Relaxed structures from a DFT study of C on As's site at the Ga core of the 90° Shockley partial in GaAs (F-43m)

They can include metastable forms and reference structures, such as a clean host or a free molecule. Learned potentials proposed many of the starting structures, and made any amorphous part.

The defect in the dipole's cell (As287CGa288, charge -1), relaxed in r2SCAN:
576
Lattice="19.6274 -19.6999 0.0151 21.968 19.6999 -0.0305 0 0 16.0337" pbc="T T T"
Ga 22.73 -16.001 0.008
As 22.627 -13.543 0.006
Ga 18.006 -12.707 0.009
As 10.98 -10.234 0.022
As 17.972 -10.247 0.007
As 24.883 -10.246 0.001
Ga 13.311 -9.382 0.004
Ga 20.294 -9.434 0.005
As 20.328 -6.976 0.007
As 27.204 -6.998 0.001
Ga 22.645 -6.155 0.004
Ga 29.506 -6.206 0.02
Ga 8.601 -6.096 0.014
Ga 15.706 -6.133 0.001
As 22.765 -3.694 0.003
As 29.562 -3.746 0.013
As 8.509 -3.646 0.022
Ga 3.812 -2.868 0.011
Ga 18.195 -2.867 0
Ga 25.084 -2.866 -0.005
As 18.498 -0.421 0.022
Ga 1.104 0.414 0.012
Ga 20.824 0.417 -0.005
As 35.445 2.833 0.001
As 21.128 2.866 0.002
As 14.316 2.952 0.018
Ga 16.598 3.718 0.014
Ga 23.459 3.706 -0.003
Ga 37.758 3.718 -0.015
As 30.601 6.116 0.03
As 16.695 6.162 0.013
As 23.575 6.161 0
Ga 18.987 6.976 0.003
Ga 25.905 6.98 0.003
Ga 32.938 6.976 0
As 12.131 9.395 -0.009
As 19.016 9.427 0.005
As 25.945 9.441 -0.002
Ga 14.426 10.194 0.029
Ga 21.312 10.259 -0.005
Ga 28.272 10.272 0.009
As 21.277 12.716 -0.01
As 28.25 12.734 -0.007
Ga 16.685 13.46 -0.009
Ga 23.581 13.543 -0.014
As 23.471 15.998 -0.026
Ga 18.849 16.8 -0.023
As 3.44 -0.418 0.065
Ga 7.925 0.364 0.055
Ga 30.583 3.629 0.085
As 14.402 12.637 0.07
Ga 31.872 -3.016 0.215
Ga 13.784 0.57 0.367
As 32.428 -0.624 0.723
As 34.723 -0.613 1.74
Ga 11.643 0.449 1.723
As 12.265 -3.489 1.853
As 28.788 -0.473 1.95
Ga 24.316 0.426 1.935
As 10.961 2.868 1.947
As 16.982 -16.812 2.009
Ga 19.29 -15.985 2.012
As 19.173 -13.532 2.01
As 26.052 -13.524 1.992
Ga 14.473 -12.73 2.014
Ga 21.481 -12.717 2.008
As 21.443 -10.261 2.007
As 28.308 -10.27 1.991
As 14.467 -10.247 2.008
Ga 30.616 -9.517 2.004
Ga 9.82 -9.356 2.03
Ga 16.806 -9.425 2.014
Ga 23.747 -9.439 2.007
As 30.606 -7.087 2.009
As 16.845 -6.96 2.02
As 23.772 -6.985 2.007
As 9.833 -6.862 2.02
Ga 19.181 -6.15 2.013
Ga 26.077 -6.179 2.003
Ga 12.174 -5.982 1.969
As 5.025 -3.667 2.021
As 19.308 -3.691 2.02
As 26.168 -3.72 2
Ga 35.105 -3.034 2.007
Ga 21.642 -2.86 2.005
Ga 28.47 -2.933 2.014
Ga 14.711 -2.801 1.959
As 21.961 -0.41 1.99
Ga 39.274 0.434 1.968
As 4.243 2.87 1.997
As 17.698 2.855 2.013
As 24.63 2.874 1.99
Ga 34.155 3.584 2.007
Ga 6.511 3.729 1.97
Ga 19.998 3.689 2.009
Ga 27.003 3.676 1.999
Ga 13.191 3.791 2.005
As 20.118 6.146 2.006
As 27.087 6.147 2.001
As 34.101 6.086 1.994
As 13.26 6.216 2.009
Ga 8.709 6.994 1.951
Ga 15.561 6.966 2.016
Ga 22.425 6.984 2.005
Ga 29.435 6.961 2.04
As 15.576 9.407 2.028
As 22.467 9.443 2.002
As 29.467 9.449 2.014
Ga 17.863 10.232 2.01
Ga 24.782 10.274 2.001
As 17.829 12.682 2.007
As 24.76 12.733 1.993
Ga 20.113 13.521 1.995
Ga 27.08 13.577 2.001
As 20.003 15.976 1.981
Ga 22.284 16.816 1.977
As 21.958 19.274 1.981
Ga 32.89 -6.306 2.116
Ga 7.353 -2.795 2.09
As 15.167 -0.403 2.134
Ga 4.637 0.42 2.053
Ga 17.455 0.399 2.066
As 31.706 2.778 2.137
As 32.854 -3.873 2.239
As 7.002 -0.346 2.18
Ga 31.032 0.402 2.452
C 11.822 -0.324 3.66
Ga 11.465 -2.301 3.851
As 38.077 -0.426 3.912
Ga 27.641 0.408 3.905
Ga 35.694 0.42 3.879
Ga 9.876 3.806 3.94
As 20.442 -16.824 4.015
Ga 22.736 -15.997 4.017
As 15.677 -13.534 4.013
As 22.622 -13.546 4.013
Ga 18.004 -12.715 4.013
Ga 24.917 -12.731 4.007
As 17.975 -10.257 4.013
As 24.869 -10.282 4.009
As 10.983 -10.243 4.023
Ga 27.165 -9.488 4
Ga 13.305 -9.365 4.002
Ga 20.295 -9.441 4.012
As 27.161 -7.051 4.008
As 20.331 -6.983 4.012
As 13.332 -6.876 3.979
Ga 29.468 -6.338 4.013
Ga 22.644 -6.157 4.009
Ga 15.691 -6.094 4.023
Ga 8.692 -5.905 4.019
As 29.461 -3.921 4.002
As 36.236 -3.767 4.031
As 22.762 -3.7 4.006
As 15.779 -3.636 4.034
As 8.788 -3.397 4.014
Ga 3.788 -2.878 4.015
Ga 18.155 -2.852 4.022
Ga 25.075 -2.877 4.001
As 3.446 -0.423 4.013
As 25.342 -0.422 3.976
Ga 13.727 0.266 4.033
Ga 1.132 0.42 3.992
Ga 20.86 0.418 4.032
As 14.246 2.781 3.961
As 28.145 2.833 4.026
As 21.145 2.869 4.007
As 35.415 2.864 3.995
As 7.6 2.976 3.995
Ga 16.529 3.64 4.004
Ga 23.476 3.704 3.998
Ga 37.756 3.707 3.976
As 16.663 6.108 4.014
As 9.847 6.235 3.954
As 23.593 6.167 4.002
Ga 18.96 6.943 4.008
Ga 12.137 7.011 4.009
Ga 25.924 6.999 4.002
Ga 32.94 6.962 4.006
As 12.129 9.44 4.013
As 19.003 9.401 4.008
As 25.975 9.47 4
Ga 14.438 10.189 4.04
Ga 21.3 10.245 4.005
Ga 28.308 10.331 4.007
As 21.268 12.703 3.999
As 28.327 12.817 3.995
Ga 16.687 13.48 4.019
Ga 23.571 13.533 3.994
As 23.455 15.987 3.983
Ga 18.851 16.82 3.979
As 18.515 -0.41 4.09
Ga 30.566 3.621 4.132
As 30.596 6.109 4.072
As 14.422 12.62 4.08
Ga 31.669 -3.043 4.243
Ga 8.151 0.576 4.214
As 31.152 -0.637 4.77
Ga 10.517 0.474 4.973
As 28.848 -0.621 5.764
As 12.232 -3.476 5.949
As 34.776 -0.477 5.926
Ga 39.254 0.423 5.927
As 10.957 2.832 5.871
Ga 13.215 3.695 5.95
As 16.961 -16.82 6.014
Ga 19.278 -15.996 6.018
As 19.164 -13.54 6.021
As 26.05 -13.515 6.024
Ga 14.509 -12.688 6.017
Ga 21.475 -12.726 6.02
As 21.435 -10.269 6.019
As 28.31 -10.265 6.008
As 14.485 -10.219 6.002
Ga 30.611 -9.49 6.034
Ga 9.821 -9.357 6.022
Ga 16.821 -9.417 6.015
Ga 23.738 -9.45 6.012
As 30.604 -7.058 6.041
As 16.859 -6.961 6.012
As 23.758 -6.998 6.016
As 9.833 -6.863 6.011
Ga 19.192 -6.151 6.016
Ga 26.062 -6.208 6.014
Ga 12.17 -5.976 5.97
As 26.128 -3.759 6.014
As 5.015 -3.684 6.007
As 19.319 -3.697 6.012
Ga 28.426 -3.027 5.987
Ga 21.652 -2.866 6.013
Ga 35.078 -2.942 6.018
Ga 7.336 -2.801 5.957
As 6.81 -0.384 6.045
As 21.982 -0.418 6.024
Ga 4.519 0.416 6.03
Ga 24.299 0.438 6.002
As 4.24 2.876 6.006
As 17.676 2.857 6.012
As 24.615 2.885 6.011
Ga 6.511 3.741 6.01
Ga 19.993 3.68 6.005
Ga 26.971 3.705 6.002
Ga 34.234 3.701 6.037
As 13.257 6.149 5.992
As 20.114 6.141 6.01
As 27.076 6.168 6.013
As 34.154 6.164 6.009
Ga 15.549 6.946 6.017
Ga 8.713 6.996 5.972
Ga 22.425 6.975 6.004
Ga 29.42 6.99 6.046
As 15.573 9.392 6.04
As 22.467 9.435 6.006
As 29.461 9.469 6.018
Ga 17.864 10.216 6.012
Ga 24.783 10.265 6.002
As 17.838 12.664 6.01
As 24.757 12.723 5.996
Ga 20.115 13.529 6.001
Ga 27.074 13.564 5.988
As 20.006 15.988 5.988
Ga 22.29 16.827 5.987
As 21.979 19.287 5.963
Ga 32.899 -6.294 6.094
Ga 14.64 -2.773 6.076
Ga 17.257 0.417 6.053
As 32.867 -3.858 6.173
As 14.85 -0.323 6.163
As 31.907 2.831 6.151
Ga 32.548 0.447 6.459
As 10.273 -0.356 7.494
Ga 10.828 -2.725 7.886
As 25.501 -0.421 7.944
Ga 27.892 0.421 7.9
Ga 35.929 0.396 7.882
Ga 9.892 3.717 7.89
As 20.439 -16.826 8.023
Ga 22.734 -16.002 8.023
As 15.68 -13.523 8.025
As 22.629 -13.544 8.023
Ga 18.006 -12.706 8.027
Ga 24.915 -12.692 8.016
As 10.98 -10.232 8.03
As 17.972 -10.247 8.025
As 24.883 -10.245 8.019
Ga 13.311 -9.38 8.002
Ga 20.294 -9.434 8.024
Ga 27.186 -9.444 8.011
As 20.328 -6.976 8.026
As 27.203 -6.995 8.021
As 13.345 -6.902 7.965
Ga 22.645 -6.155 8.023
Ga 29.506 -6.206 8.039
Ga 8.607 -6.088 8.023
Ga 15.703 -6.13 8.015
As 36.227 -3.795 8.005
As 15.842 -3.68 8.018
As 22.765 -3.693 8.022
As 29.562 -3.746 8.031
As 8.518 -3.637 8.007
Ga 3.825 -2.86 8.021
Ga 18.192 -2.863 8.02
Ga 25.083 -2.866 8.014
As 18.496 -0.417 8.004
As 38.226 -0.433 7.963
Ga 1.133 0.416 8.028
Ga 7.987 0.388 8.022
Ga 20.825 0.419 7.997
As 35.445 2.834 8.019
As 7.636 2.865 7.99
As 21.129 2.868 8.014
As 28.181 2.861 7.984
As 14.345 2.99 8.001
Ga 16.624 3.74 8.019
Ga 23.46 3.707 8.011
Ga 37.759 3.719 8.003
As 30.6 6.117 8.045
As 9.85 6.166 7.952
As 16.706 6.178 8.025
As 23.577 6.163 8.015
Ga 12.139 6.963 7.991
Ga 18.997 6.986 8.017
Ga 25.907 6.983 8.018
Ga 32.938 6.978 8.012
As 12.133 9.398 8.006
As 19.022 9.435 8.02
As 25.948 9.444 8.013
Ga 14.427 10.196 8.043
Ga 21.318 10.265 8.01
Ga 28.274 10.277 8.023
As 21.283 12.722 8.006
As 28.255 12.74 8.003
Ga 16.686 13.461 8.008
Ga 23.587 13.549 8.001
As 23.482 16.005 7.99
Ga 18.849 16.8 7.995
As 3.483 -0.408 8.074
Ga 30.583 3.63 8.101
As 14.403 12.638 8.086
Ga 31.871 -3.016 8.233
Ga 13.892 0.601 8.293
As 32.426 -0.625 8.74
Ga 11.638 0.586 9.293
As 34.721 -0.613 9.758
As 12.24 -3.554 9.854
As 10.967 2.91 9.904
As 16.985 -16.81 10.026
Ga 19.294 -15.985 10.029
As 19.174 -13.533 10.028
As 26.055 -13.52 10.005
Ga 14.471 -12.726 10.028
Ga 21.483 -12.718 10.026
As 21.444 -10.263 10.025
As 28.312 -10.279 10.004
As 14.462 -10.241 10.017
Ga 30.618 -9.52 10.021
Ga 9.818 -9.372 10.041
Ga 16.803 -9.425 10.03
Ga 23.747 -9.44 10.025
As 30.607 -7.089 10.027
As 16.84 -6.959 10.035
As 23.773 -6.986 10.025
As 9.831 -6.884 10.025
Ga 26.077 -6.181 10.023
Ga 19.177 -6.148 10.029
Ga 12.181 -6.03 9.953
As 5.038 -3.661 10.035
As 19.307 -3.688 10.037
As 26.168 -3.721 10.018
Ga 35.104 -3.034 10.024
Ga 21.641 -2.858 10.022
Ga 28.47 -2.933 10.032
Ga 14.683 -2.811 9.998
As 28.786 -0.473 9.968
As 21.951 -0.408 10.002
Ga 24.309 0.426 9.951
Ga 39.281 0.435 9.982
As 4.25 2.864 10.011
As 17.706 2.864 10.025
As 24.626 2.874 10.006
Ga 34.154 3.586 10.023
Ga 6.51 3.736 9.974
Ga 20.006 3.694 10.024
Ga 27 3.674 10.015
Ga 13.208 3.8 9.986
As 27.084 6.144 10.017
As 34.1 6.087 10.008
As 13.268 6.224 10.02
As 20.123 6.151 10.022
Ga 8.717 6.983 9.955
Ga 15.569 6.974 10.029
Ga 22.429 6.987 10.02
As 15.579 9.413 10.044
As 22.471 9.446 10.018
As 29.463 9.441 10.027
Ga 17.868 10.236 10.025
Ga 24.786 10.277 10.016
As 17.831 12.686 10.024
As 24.765 12.738 10.009
Ga 20.117 13.524 10.011
Ga 27.087 13.579 10.011
As 20.008 15.979 9.998
Ga 22.291 16.818 9.992
As 21.97 19.276 9.99
Ga 32.89 -6.308 10.133
Ga 7.367 -2.786 10.058
As 15.206 -0.404 10.095
Ga 4.695 0.418 10.065
Ga 17.491 0.405 10.056
Ga 29.432 6.955 10.055
As 7.094 -0.33 10.188
As 31.705 2.778 10.154
As 32.854 -3.874 10.256
Ga 31.03 0.402 10.47
As 11.732 -0.357 11.657
Ga 11.197 -2.747 11.924
As 38.078 -0.426 11.924
Ga 27.637 0.407 11.921
Ga 35.694 0.421 11.894
Ga 9.864 3.782 11.938
As 20.447 -16.825 12.031
Ga 22.744 -16.002 12.034
As 22.626 -13.55 12.03
As 15.674 -13.529 12.029
Ga 18.003 -12.715 12.029
Ga 24.921 -12.733 12.024
As 10.981 -10.25 12.04
As 17.973 -10.257 12.029
As 24.871 -10.285 12.026
Ga 27.17 -9.499 12.018
Ga 13.305 -9.372 12.019
Ga 20.293 -9.44 12.028
As 27.163 -7.059 12.025
As 20.328 -6.983 12.028
As 13.323 -6.886 11.997
Ga 29.469 -6.341 12.03
Ga 22.642 -6.156 12.026
Ga 15.681 -6.103 12.04
Ga 8.678 -5.995 12.038
As 29.46 -3.923 12.019
As 36.236 -3.768 12.047
As 22.763 -3.699 12.022
As 8.704 -3.494 12.038
Ga 3.796 -2.877 12.028
Ga 25.075 -2.877 12.017
Ga 18.156 -2.848 12.038
As 3.466 -0.42 12.016
As 25.336 -0.421 11.993
Ga 1.144 0.42 12.001
Ga 20.854 0.417 12.049
As 28.142 2.832 12.042
As 14.275 2.857 11.981
As 21.141 2.869 12.027
As 35.415 2.865 12.011
As 7.583 2.976 12.009
Ga 16.567 3.672 12.024
Ga 23.473 3.702 12.016
Ga 37.755 3.71 11.992
As 16.675 6.13 12.033
As 9.85 6.216 11.961
As 23.589 6.164 12.019
Ga 12.139 7 12.025
Ga 18.972 6.955 12.025
Ga 25.92 6.991 12.019
Ga 32.939 6.958 12.023
As 12.129 9.431 12.03
As 19.008 9.41 12.025
As 25.967 9.461 12.016
Ga 21.305 10.25 12.022
Ga 28.299 10.309 12.024
As 21.272 12.707 12.016
As 28.308 12.79 12.012
Ga 16.687 13.479 12.036
Ga 23.575 13.535 12.01
As 23.462 15.99 11.999
Ga 18.852 16.819 11.994
As 15.776 -3.639 12.052
As 18.505 -0.405 12.109
Ga 14.035 0.379 12.082
Ga 30.565 3.619 12.148
As 30.593 6.105 12.088
Ga 14.437 10.185 12.057
As 14.422 12.617 12.097
Ga 31.668 -3.044 12.26
Ga 8.101 0.588 12.324
As 31.151 -0.638 12.787
Ga 10.333 0.586 13.423
As 28.846 -0.622 13.78
As 34.776 -0.477 13.941
Ga 39.254 0.423 13.938
As 10.941 2.922 13.931
As 16.961 -16.819 14.029
Ga 19.278 -15.996 14.033
As 19.164 -13.54 14.036
As 26.05 -13.518 14.044
Ga 14.507 -12.685 14.036
Ga 21.476 -12.727 14.035
As 21.435 -10.27 14.034
As 28.314 -10.283 14.026
As 14.481 -10.215 14.027
Ga 23.739 -9.451 14.028
Ga 9.817 -9.38 14.045
Ga 16.819 -9.419 14.031
As 16.856 -6.962 14.028
As 23.758 -7 14.031
As 9.828 -6.893 14.042
Ga 19.189 -6.15 14.032
Ga 26.063 -6.211 14.028
Ga 12.174 -6.037 14.024
As 26.128 -3.761 14.029
As 5.003 -3.7 14.028
As 19.322 -3.696 14.026
As 12.223 -3.556 14.022
Ga 28.425 -3.028 14.004
Ga 21.653 -2.865 14.028
Ga 35.078 -2.943 14.034
Ga 7.316 -2.822 14.029
As 21.973 -0.417 14.045
Ga 24.292 0.437 14.02
As 4.241 2.87 14.028
As 17.673 2.856 14.04
As 24.611 2.883 14.029
Ga 6.511 3.74 14.039
Ga 13.232 3.693 14.005
Ga 19.991 3.679 14.029
Ga 26.968 3.702 14.02
As 13.256 6.147 14.015
As 20.113 6.14 14.03
As 27.073 6.163 14.031
As 34.153 6.164 14.027
Ga 15.55 6.947 14.041
Ga 8.721 6.971 13.994
Ga 22.424 6.973 14.024
As 22.464 9.432 14.024
As 29.456 9.457 14.038
Ga 17.864 10.215 14.031
Ga 24.78 10.258 14.021
As 17.838 12.663 14.027
As 24.75 12.716 14.014
Ga 20.115 13.528 14.018
Ga 27.068 13.548 14.012
As 20.006 15.987 14.003
Ga 22.29 16.826 14.001
As 21.979 19.287 13.969
Ga 30.611 -9.496 14.051
As 30.604 -7.063 14.058
Ga 32.898 -6.296 14.111
Ga 14.633 -2.772 14.076
As 6.757 -0.416 14.106
Ga 4.48 0.406 14.065
Ga 17.279 0.411 14.107
Ga 34.233 3.701 14.054
Ga 29.417 6.981 14.065
As 15.572 9.392 14.058
As 32.867 -3.859 14.19
As 31.906 2.831 14.168
As 14.878 -0.325 14.259
Ga 32.549 0.447 14.475
As 10.262 -0.343 15.793
Ga 10.818 -2.74 15.93
Ga 27.892 0.421 15.916
Ga 35.93 0.395 15.897
As 20.434 -16.826 16.041
As 15.68 -13.523 16.042
Ga 24.914 -12.693 16.037
Ga 27.187 -9.448 16.024
As 13.346 -6.904 16.024
As 36.227 -3.795 16.021
As 15.848 -3.684 16.017
As 25.501 -0.422 15.958
As 38.227 -0.433 15.977
As 7.629 2.852 16.018
As 28.181 2.861 16.001
Ga 9.883 3.711 15.978
As 9.847 6.16 15.996
Ga 12.136 6.959 16.018
